Relaxed structures: Fm-3m ScN(100) on P-3m1 SrMg2N2(0001)

8 cells of ScN(100) on 7 of SrMg2N2(0001), with [01-1] along [1-100]; the film is strained by −1.0% and −2.0% in the plane and +0.9% along its normal. The learned potential PET-MAD placed the film on the substrate, for up to three pairs of terminations. DFT then relaxed up to 6 Å on each side of the interface, with the rest of the substrate held and the rest of the film rigid, and the same atoms of each slab alone.

The interface (42 Mg, 122 N, 80 Sc and 21 Sr atoms), relaxed in r2SCAN+rVV10:
265
Lattice="0 6.24 0 -12.6093 -3.12 0 0 0 53.76" pbc="T T F"
Mg -10.809 -2.079 6.922
Mg -9.007 1.041 6.922
Mg -5.405 1.041 6.922
Mg -1.802 1.041 6.922
Mg -7.206 4.161 6.922
Mg -3.603 4.161 6.922
Mg -0.001 4.161 6.922
N -9.007 -1.041 7.507
N -5.404 -1.041 7.507
N -10.808 2.079 7.507
N -7.206 2.079 7.507
N -3.603 2.079 7.507
N 0 2.079 7.507
N -1.802 5.199 7.507
Sr -12.6 -3.114 9.276
Sr -10.799 0.006 9.276
Sr -7.196 0.006 9.276
Sr -3.594 0.006 9.276
Sr -8.998 3.126 9.276
Sr -5.395 3.126 9.276
Sr -1.792 3.126 9.276
N -10.806 -2.08 11.067
N -12.607 1.04 11.067
N -9.005 1.04 11.067
N -5.402 1.04 11.067
N -1.799 1.04 11.067
N -7.203 4.16 11.067
N -3.601 4.16 11.067
Mg -9.007 -1.04 11.617
Mg -5.404 -1.04 11.617
Mg -10.808 2.08 11.617
Mg -7.205 2.08 11.617
Mg -3.603 2.08 11.617
Mg 0 2.08 11.617
Mg -1.801 5.2 11.617
Mg -10.808 -2.08 13.271
Mg -9.007 1.04 13.271
Mg -5.404 1.04 13.271
Mg -1.801 1.04 13.271
Mg -7.205 4.16 13.271
Mg -3.603 4.16 13.271
Mg 0 4.16 13.271
N -9.007 -1.04 13.832
N -5.404 -1.04 13.832
N -10.808 2.08 13.832
N -7.205 2.08 13.832
N -3.603 2.08 13.832
N 0 2.08 13.832
N -1.801 5.2 13.832
Sr -10.808 0 15.611
Sr -7.205 0 15.611
Sr -3.603 0 15.611
Sr 0 0 15.611
Sr -9.007 3.12 15.611
Sr -5.404 3.12 15.611
Sr -1.801 3.12 15.611
N -10.808 -2.08 17.389
N -9.007 1.04 17.389
N -5.404 1.04 17.389
N -1.801 1.04 17.389
N -7.205 4.16 17.389
N -3.603 4.16 17.389
N 0 4.16 17.389
Mg -9.007 -1.04 17.951
Mg -5.404 -1.04 17.951
Mg -10.808 2.08 17.951
Mg -7.205 2.08 17.951
Mg -3.603 2.08 17.951
Mg 0 2.08 17.951
Mg -1.801 5.2 17.951
Mg -10.81 -2.043 19.599
Mg -12.602 1.021 19.622
Mg -9.017 1.018 19.578
Mg -5.415 1.142 19.636
Mg -1.804 1.058 19.589
Mg -7.097 4.109 19.627
Mg -3.694 4.084 19.668
N -5.395 -0.959 20.126
N -7.254 2.055 20.144
N -8.977 -1.054 20.158
N -3.56 2.032 20.156
N -10.808 2.103 20.168
N 0.001 2.076 20.165
N -1.809 5.197 20.22
Sr -7.247 -0.103 21.815
Sr -3.698 -0.059 21.786
Sr -8.972 3.103 21.767
Sr -0.057 0.042 21.852
Sr -10.744 0.159 22.025
Sr -1.817 3.221 21.968
Sr -5.643 2.621 23.272
N -8.741 1.083 23.378
N -12.591 1.009 23.471
N -3.728 4.051 23.931
N -10.52 -2.095 24.215
N -1.134 0.95 24.248
N -7.283 4.273 24.191
N -4.265 0.786 24.27
Mg -5.447 -0.883 24.497
Mg -12.224 -0.756 24.479
Mg -8.882 -0.668 24.459
Mg -2.585 -0.573 24.526
Mg -2.805 2.267 24.548
Mg -12.073 2.65 24.544
Mg -8.881 2.734 24.524
Sc -10.478 -2.133 26.544
Sc -4.272 0.926 26.499
Sc -7.247 4.067 26.468
N -12.06 -0.592 26.625
N -8.906 -0.567 26.614
N -5.731 -0.646 26.621
Sc -1.063 0.937 26.58
N -12.043 2.493 26.632
N -8.89 2.508 26.601
N -2.6 2.491 26.642
Sc -4.123 4.008 26.634
Sc -10.468 0.958 26.737
Sc -7.326 0.964 26.694
N -5.759 2.495 26.672
Sc -1.001 4.056 26.73
N -2.568 5.58 26.65
N -7.32 0.943 28.837
N -10.469 -2.17 28.863
Sc -12.051 -0.636 28.883
Sc -8.878 -0.637 28.859
Sc -5.734 -0.633 28.859
Sc -2.611 -0.607 28.862
N -4.17 0.93 28.896
N -1.015 0.942 28.875
N -10.47 0.952 28.852
Sc -12.048 2.53 28.882
Sc -8.882 2.543 28.866
Sc -5.739 2.505 28.859
Sc -2.61 2.471 28.874
N -7.324 4.07 28.889
N -4.164 4.053 28.859
N -1.009 4.057 28.861
Sc -10.467 -2.173 31.132
N -12.044 -0.616 31.125
N -8.896 -0.61 31.127
N -5.744 -0.619 31.129
N -2.587 -0.625 31.134
Sc -10.465 0.944 31.127
Sc -7.318 0.943 31.13
Sc -4.174 0.938 31.124
Sc -1.02 0.94 31.133
N -12.045 2.503 31.124
N -8.895 2.5 31.12
N -5.745 2.5 31.137
N -2.589 2.503 31.13
Sc -7.31 4.064 31.123
Sc -4.164 4.059 31.132
Sc -1.017 4.063 31.128
N -10.47 -2.178 33.386
Sc -12.046 -0.618 33.386
Sc -8.894 -0.618 33.386
Sc -5.741 -0.618 33.386
Sc -2.589 -0.618 33.386
N -10.47 0.942 33.386
N -7.317 0.942 33.386
N -4.165 0.942 33.386
N -1.013 0.942 33.386
Sc -12.046 2.502 33.386
Sc -8.894 2.502 33.386
Sc -5.741 2.502 33.386
Sc -2.589 2.502 33.386
N -7.317 4.062 33.386
N -4.165 4.062 33.386
N -1.013 4.062 33.386
Sc -10.47 -2.178 35.659
N -12.046 -0.618 35.659
N -8.894 -0.618 35.659
N -5.741 -0.618 35.659
N -2.589 -0.618 35.659
Sc -10.47 0.942 35.659
Sc -7.317 0.942 35.659
Sc -4.165 0.942 35.659
Sc -1.013 0.942 35.659
N -12.046 2.502 35.659
N -8.894 2.502 35.659
N -5.741 2.502 35.659
N -2.589 2.502 35.659
Sc -7.317 4.062 35.659
Sc -4.165 4.062 35.659
Sc -1.013 4.062 35.659
N -10.47 -2.178 37.932
Sc -12.046 -0.618 37.932
Sc -8.894 -0.618 37.932
Sc -5.741 -0.618 37.932
Sc -2.589 -0.618 37.932
N -10.47 0.942 37.932
N -7.317 0.942 37.932
N -4.165 0.942 37.932
N -1.013 0.942 37.932
Sc -12.046 2.502 37.932
Sc -8.894 2.502 37.932
Sc -5.741 2.502 37.932
Sc -2.589 2.502 37.932
N -7.317 4.062 37.932
N -4.165 4.062 37.932
N -1.013 4.062 37.932
Sc -10.47 -2.178 40.204
N -12.046 -0.618 40.204
N -8.894 -0.618 40.204
N -5.741 -0.618 40.204
N -2.589 -0.618 40.204
Sc -10.47 0.942 40.204
Sc -7.317 0.942 40.204
Sc -4.165 0.942 40.204
Sc -1.013 0.942 40.204
N -12.046 2.502 40.204
N -8.894 2.502 40.204
N -5.741 2.502 40.204
N -2.589 2.502 40.204
Sc -7.317 4.062 40.204
Sc -4.165 4.062 40.204
Sc -1.013 4.062 40.204
N -10.47 -2.178 42.477
Sc -12.046 -0.618 42.477
Sc -8.894 -0.618 42.477
Sc -5.741 -0.618 42.477
Sc -2.589 -0.618 42.477
N -10.47 0.942 42.477
N -7.317 0.942 42.477
N -4.165 0.942 42.477
N -1.013 0.942 42.477
Sc -12.046 2.502 42.477
Sc -8.894 2.502 42.477
Sc -5.741 2.502 42.477
Sc -2.589 2.502 42.477
N -7.317 4.062 42.477
N -4.165 4.062 42.477
N -1.013 4.062 42.477
Sc -10.468 -2.178 44.708
N -12.047 -0.619 44.724
N -8.894 -0.619 44.724
N -5.742 -0.619 44.724
N -2.59 -0.619 44.724
Sc -10.468 0.942 44.708
Sc -7.316 0.942 44.708
Sc -4.163 0.942 44.708
Sc -1.011 0.942 44.708
N -12.047 2.501 44.724
N -8.894 2.501 44.724
N -5.742 2.501 44.724
N -2.59 2.501 44.724
Sc -7.316 4.062 44.708
Sc -4.163 4.062 44.708
Sc -1.011 4.062 44.708
N -10.469 -2.179 46.926
Sc -12.046 -0.619 46.902
Sc -8.894 -0.619 46.902
Sc -5.741 -0.619 46.902
Sc -2.589 -0.619 46.902
N -10.469 0.941 46.926
N -7.317 0.941 46.926
N -4.165 0.941 46.926
N -1.012 0.941 46.926
Sc -12.046 2.501 46.902
Sc -8.894 2.501 46.902
Sc -5.741 2.501 46.902
Sc -2.589 2.501 46.902
N -7.317 4.061 46.926
N -4.165 4.061 46.926
N -1.012 4.061 46.926

The strained slab of Fm-3m ScN(100) alone (80 N and 80 Sc atoms), relaxed in r2SCAN+rVV10:
160
Lattice="0 6.24 0 -12.6093 -3.12 0 0 0 33.6" pbc="T T F"
N -12.034 -0.611 6.65
N -8.882 -0.611 6.65
N -5.729 -0.611 6.65
N -2.577 -0.611 6.65
N -12.034 2.509 6.65
N -8.882 2.509 6.65
N -5.729 2.509 6.65
N -2.577 2.509 6.65
Sc -10.458 -2.172 6.653
Sc -10.458 0.948 6.654
Sc -7.306 0.948 6.654
Sc -4.153 0.948 6.653
Sc -1.001 0.948 6.653
Sc -7.306 4.068 6.654
Sc -4.153 4.068 6.653
Sc -1.001 4.068 6.653
N -10.458 -2.171 8.85
Sc -12.034 -0.612 8.857
Sc -8.882 -0.611 8.857
Sc -5.729 -0.611 8.857
Sc -2.577 -0.612 8.857
N -10.458 0.949 8.85
N -7.306 0.949 8.85
N -4.153 0.948 8.85
N -1.001 0.949 8.85
Sc -12.034 2.509 8.857
Sc -8.882 2.509 8.857
Sc -5.729 2.509 8.857
Sc -2.577 2.508 8.857
N -7.306 4.069 8.85
N -4.153 4.069 8.85
N -1.001 4.069 8.85
Sc -10.458 -2.171 11.118
N -12.034 -0.611 11.117
N -8.882 -0.611 11.117
N -5.729 -0.611 11.117
N -2.577 -0.611 11.117
Sc -10.458 0.948 11.118
Sc -7.306 0.948 11.118
Sc -4.153 0.948 11.118
Sc -1.001 0.949 11.118
N -12.034 2.509 11.117
N -8.882 2.509 11.117
N -5.729 2.509 11.117
N -2.577 2.509 11.117
Sc -7.306 4.069 11.118
Sc -4.153 4.069 11.118
Sc -1.001 4.069 11.118
N -10.458 -2.171 13.371
Sc -12.034 -0.611 13.371
Sc -8.882 -0.611 13.371
Sc -5.729 -0.611 13.371
Sc -2.577 -0.611 13.371
N -10.458 0.949 13.371
N -7.306 0.949 13.371
N -4.153 0.949 13.371
N -1.001 0.949 13.371
Sc -12.034 2.509 13.371
Sc -8.882 2.509 13.371
Sc -5.729 2.509 13.371
Sc -2.577 2.509 13.371
N -7.306 4.069 13.371
N -4.153 4.069 13.371
N -1.001 4.069 13.371
Sc -10.458 -2.171 15.644
N -12.034 -0.611 15.644
N -8.882 -0.611 15.644
N -5.729 -0.611 15.644
N -2.577 -0.611 15.644
Sc -10.458 0.949 15.644
Sc -7.306 0.949 15.644
Sc -4.153 0.949 15.644
Sc -1.001 0.949 15.644
N -12.034 2.509 15.644
N -8.882 2.509 15.644
N -5.729 2.509 15.644
N -2.577 2.509 15.644
Sc -7.306 4.069 15.644
Sc -4.153 4.069 15.644
Sc -1.001 4.069 15.644
N -10.458 -2.171 17.917
Sc -12.034 -0.611 17.917
Sc -8.882 -0.611 17.917
Sc -5.729 -0.611 17.917
Sc -2.577 -0.611 17.917
N -10.458 0.949 17.917
N -7.306 0.949 17.917
N -4.153 0.949 17.917
N -1.001 0.949 17.917
Sc -12.034 2.509 17.917
Sc -8.882 2.509 17.917
Sc -5.729 2.509 17.917
Sc -2.577 2.509 17.917
N -7.306 4.069 17.917
N -4.153 4.069 17.917
N -1.001 4.069 17.917
Sc -10.458 -2.171 20.189
N -12.034 -0.611 20.189
N -8.882 -0.611 20.189
N -5.729 -0.611 20.189
N -2.577 -0.611 20.189
Sc -10.458 0.949 20.189
Sc -7.306 0.949 20.189
Sc -4.153 0.949 20.189
Sc -1.001 0.949 20.189
N -12.034 2.509 20.189
N -8.882 2.509 20.189
N -5.729 2.509 20.189
N -2.577 2.509 20.189
Sc -7.306 4.069 20.189
Sc -4.153 4.069 20.189
Sc -1.001 4.069 20.189
N -10.458 -2.171 22.462
Sc -12.034 -0.611 22.462
Sc -8.882 -0.611 22.462
Sc -5.729 -0.611 22.462
Sc -2.577 -0.611 22.462
N -10.458 0.949 22.462
N -7.306 0.949 22.462
N -4.153 0.949 22.462
N -1.001 0.949 22.462
Sc -12.034 2.509 22.462
Sc -8.882 2.509 22.462
Sc -5.729 2.509 22.462
Sc -2.577 2.509 22.462
N -7.306 4.069 22.462
N -4.153 4.069 22.462
N -1.001 4.069 22.462
Sc -10.456 -2.172 24.693
N -12.035 -0.612 24.709
N -8.882 -0.612 24.709
N -5.73 -0.612 24.709
N -2.578 -0.612 24.709
Sc -10.456 0.948 24.693
Sc -7.304 0.948 24.693
Sc -4.151 0.948 24.693
Sc -0.999 0.948 24.693
N -12.035 2.508 24.709
N -8.882 2.508 24.709
N -5.73 2.508 24.709
N -2.578 2.508 24.709
Sc -7.304 4.068 24.693
Sc -4.151 4.068 24.693
Sc -0.999 4.068 24.693
N -10.457 -2.172 26.911
Sc -12.034 -0.613 26.887
Sc -8.882 -0.613 26.887
Sc -5.729 -0.613 26.887
Sc -2.577 -0.613 26.887
N -10.457 0.948 26.911
N -7.305 0.948 26.911
N -4.153 0.948 26.911
N -1 0.947 26.911
Sc -12.034 2.507 26.887
Sc -8.882 2.507 26.887
Sc -5.729 2.507 26.887
Sc -2.577 2.507 26.887
N -7.305 4.067 26.911
N -4.153 4.067 26.911
N -1 4.067 26.911
